Relaxed structures from a DFT study of these cases:
- interstitial O in TaN (P-6m2)
- a neutral N vacancy in TaN (P-6m2)
- O trapped at a vacancy of N in TaN (P-6m2)
- a neutral Ta vacancy in TaN (P-6m2)
- O trapped at a vacancy of Ta in TaN (P-6m2)
- O migration by the interstitial mechanism in TaN (P-6m2)

They can include metastable forms, forms that only their symmetry keeps from distorting, and reference structures, such as a clean host or a free molecule. Many lattices were held, and may come from another functional. Learned potentials proposed many of the starting structures, and made any amorphous part.

A supercell (64 N, 1 O and 64 Ta atoms), relaxed in r2SCAN:
129
Lattice="0 0 -11.5559 5.8809 -10.1861 0 -5.8809 -10.1861 0" pbc="T T T"
N -1.479 -16.123 -10.11
N 1.47 -16.096 -10.099
N -2.94 -13.592 -10.11
N 0.001 -13.582 -10.105
N 2.939 -13.582 -10.105
N -1.441 -11.052 -10.099
N 4.38 -11.052 -10.099
N 1.47 -11.038 -10.105
N 0.009 -8.486 -10.11
N 2.931 -8.486 -10.109
N -1.463 -5.937 -10.11
N 1.47 -5.943 -10.111
N -0.001 -3.406 -10.11
N -0.091 -18.624 -10.037
N -4.411 -11.139 -10.037
N -2.85 -8.438 -10.038
Ta 1.47 -17.824 -8.668
Ta -0.003 -15.274 -8.661
Ta -1.467 -12.737 -8.661
Ta 1.47 -12.733 -8.662
Ta 4.407 -12.737 -8.661
Ta -2.939 -10.187 -8.668
Ta 0.005 -10.187 -8.661
Ta 2.934 -10.187 -8.661
Ta 5.879 -10.187 -8.668
Ta -1.458 -7.633 -8.654
Ta 1.47 -7.639 -8.665
Ta 4.397 -7.633 -8.654
Ta -2.938 -5.088 -8.661
Ta 0.001 -5.094 -8.665
Ta 2.939 -5.094 -8.665
Ta 1.47 -2.56 -8.654
N -0.001 -18.675 -7.221
N -1.47 -16.124 -7.217
N 1.47 -16.128 -7.222
N -2.936 -13.585 -7.217
N 0.001 -13.582 -7.221
N 2.939 -13.582 -7.221
N -4.411 -11.037 -7.221
N -1.47 -11.036 -7.222
N 1.47 -11.037 -7.221
N 4.41 -11.036 -7.222
N -2.94 -8.489 -7.221
N 0.004 -8.492 -7.217
N 2.936 -8.492 -7.217
N -1.471 -5.938 -7.217
N 1.47 -5.943 -7.22
N -0.005 -3.398 -7.217
Ta 0 -15.279 -5.778
Ta -1.471 -12.733 -5.778
Ta 1.47 -12.733 -5.778
Ta -2.941 -10.186 -5.779
Ta -0.001 -10.187 -5.779
Ta 2.94 -10.187 -5.778
Ta -4.411 -7.639 -5.778
Ta -1.47 -7.639 -5.778
Ta 1.47 -7.641 -5.778
Ta 4.409 -7.639 -5.778
Ta -2.941 -5.093 -5.778
Ta -0.001 -5.093 -5.778
Ta 2.941 -5.093 -5.778
Ta -1.471 -2.547 -5.778
Ta 1.47 -2.548 -5.778
Ta -0.001 0 -5.778
N -0.001 -18.675 -4.336
N -1.47 -16.124 -4.34
N 1.47 -16.128 -4.335
N -2.936 -13.585 -4.34
N 0.001 -13.582 -4.336
N 2.939 -13.582 -4.336
N -4.411 -11.037 -4.336
N -1.47 -11.036 -4.335
N 1.47 -11.037 -4.336
N 4.41 -11.036 -4.335
N -2.94 -8.489 -4.336
N 0.004 -8.492 -4.34
N 2.936 -8.492 -4.34
N -1.471 -5.938 -4.34
N 1.47 -5.943 -4.337
N -0.005 -3.398 -4.34
Ta -0.003 -15.275 -2.896
Ta -1.467 -12.738 -2.896
Ta 1.47 -12.733 -2.894
Ta -2.939 -10.187 -2.889
Ta 0.006 -10.187 -2.896
Ta 2.934 -10.187 -2.896
Ta 5.879 -10.187 -2.889
Ta -4.411 -7.638 -2.889
Ta -1.458 -7.633 -2.902
Ta 1.47 -7.639 -2.892
Ta 4.398 -7.633 -2.902
Ta -2.938 -5.088 -2.896
Ta 0.001 -5.094 -2.892
Ta 2.939 -5.094 -2.892
Ta -1.474 -2.551 -2.896
Ta 1.47 -2.56 -2.902
N -0.091 -18.624 -1.519
N 1.47 -16.097 -1.457
N 0.001 -13.582 -1.452
N 2.939 -13.582 -1.452
N -4.411 -11.139 -1.518
N -1.44 -11.053 -1.458
N 4.381 -11.053 -1.458
N 1.47 -11.038 -1.452
N -2.85 -8.439 -1.519
N -1.479 -16.123 -1.447
N -2.94 -13.592 -1.447
N 0.009 -8.486 -1.448
N 2.931 -8.486 -1.447
N -1.463 -5.937 -1.447
N 1.47 -5.943 -1.446
N -0.001 -3.406 -1.447
Ta 1.47 -17.664 0.001
Ta -0.015 -15.256 0
Ta -1.458 -12.757 -0.001
Ta 1.47 -12.733 -0.001
Ta -2.799 -10.267 -0.001
Ta 5.739 -10.268 0
Ta 0.028 -10.186 -0.001
Ta 2.911 -10.186 0
O -4.41 -9.337 0.001
Ta -1.464 -7.636 0
Ta 1.47 -7.634 0
Ta 4.403 -7.636 0
Ta -2.926 -5.07 0
Ta 0.004 -5.096 0
Ta 2.936 -5.096 0
Ta -1.483 -2.571 0
Ta 1.47 -2.554 0

A supercell (63 N, 1 O and 64 Ta atoms), relaxed in r2SCAN:
128
Lattice="0 0 -11.5559 5.8809 -10.1861 0 -5.8809 -10.1861 0" pbc="T T T"
Ta -4.395 -12.724 -11.537
Ta 4.395 -12.724 -11.537
Ta 0 -5.111 -11.537
N 0 -18.677 -10.113
N -1.472 -16.128 -10.113
N 1.472 -16.128 -10.113
N -2.94 -13.579 -10.113
N 0 -13.582 -10.113
N 2.94 -13.579 -10.113
N -4.408 -11.038 -10.113
N -1.47 -11.036 -10.112
N 1.469 -11.036 -10.112
N 4.407 -11.038 -10.113
N -2.94 -8.49 -10.113
N 0 -8.49 -10.112
N 2.94 -8.49 -10.113
N -1.467 -5.945 -10.113
N 1.467 -5.945 -10.113
N -0.001 -3.396 -10.114
Ta 0 -15.279 -8.668
Ta -1.469 -12.732 -8.666
Ta 1.469 -12.732 -8.666
Ta -2.94 -10.186 -8.666
Ta 0 -10.186 -8.667
Ta 2.939 -10.186 -8.666
Ta -4.411 -7.64 -8.668
Ta -1.47 -7.641 -8.666
Ta 1.47 -7.641 -8.666
Ta 4.41 -7.64 -8.667
Ta -2.941 -5.093 -8.666
Ta 0 -5.093 -8.664
Ta 2.941 -5.093 -8.666
Ta -1.47 -2.547 -8.664
Ta 1.47 -2.547 -8.664
Ta 0 0 -8.666
N 0 -18.676 -7.223
N -1.471 -16.129 -7.223
N 1.47 -16.129 -7.223
N -2.94 -13.582 -7.223
N 0 -13.582 -7.223
N 2.94 -13.582 -7.223
N -4.411 -11.035 -7.223
N -1.47 -11.036 -7.223
N 1.47 -11.036 -7.223
N 4.41 -11.035 -7.223
N -2.941 -8.489 -7.223
N 0 -8.489 -7.223
N 2.94 -8.489 -7.223
N -1.471 -5.943 -7.223
N 1.47 -5.943 -7.223
N 0 -3.396 -7.223
Ta 0 -15.279 -5.778
Ta -1.469 -12.732 -5.779
Ta 1.469 -12.732 -5.779
Ta -2.94 -10.186 -5.779
Ta 0 -10.186 -5.778
Ta 2.939 -10.186 -5.779
Ta -4.411 -7.64 -5.778
Ta -1.47 -7.641 -5.779
Ta 1.47 -7.641 -5.779
Ta 4.411 -7.64 -5.778
Ta -2.941 -5.093 -5.779
Ta 0 -5.093 -5.781
Ta 2.941 -5.093 -5.78
Ta -1.47 -2.547 -5.781
Ta 1.47 -2.547 -5.781
Ta 0 0 -5.779
N 0 -18.677 -4.332
N -1.472 -16.128 -4.332
N 1.472 -16.128 -4.332
N -2.94 -13.579 -4.332
N 0 -13.582 -4.332
N 2.94 -13.579 -4.332
N -4.407 -11.038 -4.332
N -1.47 -11.036 -4.333
N 1.469 -11.035 -4.333
N 4.407 -11.038 -4.332
N -2.94 -8.49 -4.332
N 0 -8.49 -4.333
N 2.94 -8.49 -4.332
N -1.467 -5.945 -4.332
N 1.467 -5.945 -4.332
N 0 -3.396 -4.331
Ta 0 -15.279 -2.889
Ta -4.395 -12.724 -2.908
Ta -1.469 -12.732 -2.889
Ta 1.469 -12.732 -2.89
Ta 4.395 -12.724 -2.909
Ta -2.939 -10.186 -2.889
Ta 0 -10.187 -2.889
Ta 2.939 -10.186 -2.889
Ta -4.41 -7.64 -2.889
Ta -1.47 -7.641 -2.89
Ta 1.47 -7.641 -2.889
Ta 4.41 -7.64 -2.889
Ta -2.939 -5.092 -2.889
Ta 0 -5.112 -2.908
Ta 2.938 -5.092 -2.889
Ta 0 -0.003 -2.889
N 0 -18.679 -1.445
N -1.473 -16.128 -1.445
N 1.473 -16.128 -1.445
N -2.953 -13.579 -1.444
N 0 -13.581 -1.445
N 2.953 -13.578 -1.445
N -4.414 -11.049 -1.445
N -1.47 -11.036 -1.445
N 1.469 -11.036 -1.445
N 4.413 -11.049 -1.445
N -2.939 -8.491 -1.445
N 0 -8.49 -1.445
N 2.939 -8.49 -1.445
N -1.46 -5.934 -1.445
N 1.46 -5.934 -1.445
O 0 -3.396 -1.445
Ta 0 -15.279 0
Ta -1.469 -12.732 0
Ta 1.469 -12.732 0
Ta -2.939 -10.186 0
Ta 0 -10.186 0
Ta 2.939 -10.186 0
Ta -4.41 -7.64 0
Ta -1.47 -7.641 0
Ta 1.47 -7.641 0
Ta 4.41 -7.64 0
Ta -2.938 -5.092 0
Ta 2.938 -5.092 0
Ta 0 -0.003 0

A supercell (64 N, 1 O and 63 Ta atoms), relaxed in r2SCAN:
128
Lattice="0 0 -11.5559 5.8809 -10.1861 0 -5.8809 -10.1861 0" pbc="T T T"
N -0.001 -18.569 -10.08
N -1.477 -16.13 -10.12
N 1.475 -16.13 -10.12
N -2.925 -13.589 -10.108
N -0.001 -13.588 -10.114
N 2.923 -13.59 -10.108
N -1.454 -11.032 -10.118
N 1.452 -11.032 -10.118
N -2.954 -8.496 -10.125
N -0.001 -8.483 -10.116
N 2.953 -8.496 -10.126
N -1.472 -5.941 -10.117
N 1.47 -5.941 -10.117
N -0.001 -3.439 -10.051
N -4.227 -11.054 -9.985
N 4.226 -11.054 -9.984
Ta 5.88 -10.184 -8.793
Ta -1.462 -17.819 -8.67
Ta 1.461 -17.819 -8.67
Ta -2.938 -15.279 -8.667
Ta -0.001 -15.278 -8.666
Ta 2.936 -15.279 -8.667
Ta -4.397 -12.724 -8.665
Ta -1.462 -12.741 -8.664
Ta 1.46 -12.741 -8.663
Ta 4.395 -12.724 -8.666
Ta -0.001 -10.182 -8.667
Ta -1.471 -7.635 -8.668
Ta 1.469 -7.635 -8.668
Ta -0.001 -5.093 -8.662
Ta -2.913 -10.187 -8.646
Ta 2.911 -10.188 -8.646
N -0.001 -18.688 -7.24
N -1.47 -16.128 -7.22
N 1.468 -16.128 -7.22
N -2.938 -13.581 -7.217
N -0.001 -13.585 -7.22
N 2.935 -13.581 -7.217
N -4.418 -11.025 -7.23
N -1.463 -11.038 -7.213
N 1.461 -11.038 -7.213
N 4.415 -11.025 -7.229
N -2.94 -8.479 -7.213
N -0.001 -8.481 -7.222
N 2.938 -8.479 -7.213
N -1.474 -5.939 -7.22
N 1.472 -5.939 -7.22
N -0.001 -3.392 -7.217
Ta -2.94 -15.278 -5.778
Ta -0.001 -15.283 -5.778
Ta 2.938 -15.278 -5.778
Ta -1.47 -12.733 -5.778
Ta 1.468 -12.733 -5.778
Ta 4.411 -12.726 -5.778
Ta -2.943 -10.183 -5.778
Ta -0.001 -10.185 -5.778
Ta 2.941 -10.183 -5.778
Ta 5.88 -10.185 -5.778
Ta -4.413 -7.644 -5.778
Ta -1.473 -7.635 -5.778
Ta 1.471 -7.635 -5.778
Ta 4.411 -7.643 -5.778
Ta -0.001 -5.087 -5.778
Ta 1.468 -2.54 -5.778
N -0.001 -18.688 -4.316
N -1.47 -16.128 -4.335
N 1.468 -16.128 -4.335
N -2.938 -13.581 -4.338
N -0.001 -13.585 -4.336
N 2.936 -13.581 -4.338
N -4.417 -11.025 -4.326
N -1.463 -11.038 -4.343
N 1.461 -11.038 -4.343
N 4.416 -11.025 -4.326
N -2.94 -8.479 -4.342
N -0.001 -8.481 -4.334
N 2.938 -8.479 -4.342
N -1.473 -5.939 -4.335
N 1.472 -5.939 -4.335
N -0.001 -3.392 -4.338
Ta -1.462 -17.819 -2.886
Ta 1.461 -17.819 -2.886
Ta -2.938 -15.279 -2.889
Ta -0.001 -15.278 -2.89
Ta 2.936 -15.279 -2.889
Ta -4.397 -12.724 -2.89
Ta -1.462 -12.741 -2.892
Ta 1.46 -12.741 -2.892
Ta 4.395 -12.724 -2.89
Ta -2.913 -10.188 -2.909
Ta -0.001 -10.181 -2.888
Ta 2.911 -10.187 -2.909
Ta -1.471 -7.635 -2.888
Ta 1.469 -7.635 -2.888
Ta -0.001 -5.093 -2.894
Ta 5.88 -10.184 -2.762
N -4.227 -11.055 -1.571
N 4.225 -11.054 -1.572
N -0.001 -18.569 -1.476
N -0.001 -3.439 -1.504
N -1.477 -16.13 -1.435
N 1.475 -16.13 -1.435
N -2.925 -13.589 -1.447
N -0.001 -13.588 -1.442
N 2.923 -13.589 -1.448
N -1.453 -11.032 -1.438
N 1.452 -11.032 -1.438
N -2.954 -8.496 -1.43
N -0.001 -8.483 -1.439
N 2.953 -8.496 -1.43
N -1.472 -5.941 -1.439
N 1.47 -5.941 -1.438
Ta -1.425 -17.837 0
Ta 1.424 -17.838 0
Ta -0.001 -15.285 0
Ta -4.386 -12.677 0
Ta -1.464 -12.736 0
Ta 1.463 -12.736 0
Ta 4.384 -12.678 0
Ta -2.96 -10.231 0
Ta -0.001 -10.184 0
Ta 2.958 -10.231 0
Ta -1.484 -7.646 0
Ta 1.482 -7.646 0
Ta -2.941 -5.094 0
Ta -0.001 -5.068 0
Ta 2.939 -5.094 0
O -0.001 -1.367 0
